Relaxed crystal structures

CuBO2 (Cc), relaxed in HSE06:
{"group": "Cc", "cell": {"a": 3.899, "b": 12.009, "c": 4.388, "beta": 89.45}, "sites": [["Cu", "4a", 0.9377, 0.2458, 0.7145], ["B", "4a", 0.0934, 0.0523, 0.3614], ["O", "4a", 0.1933, 0.1543, 0.4568], ["O", "4a", 0.0429, 0.036, 0.0538]]}
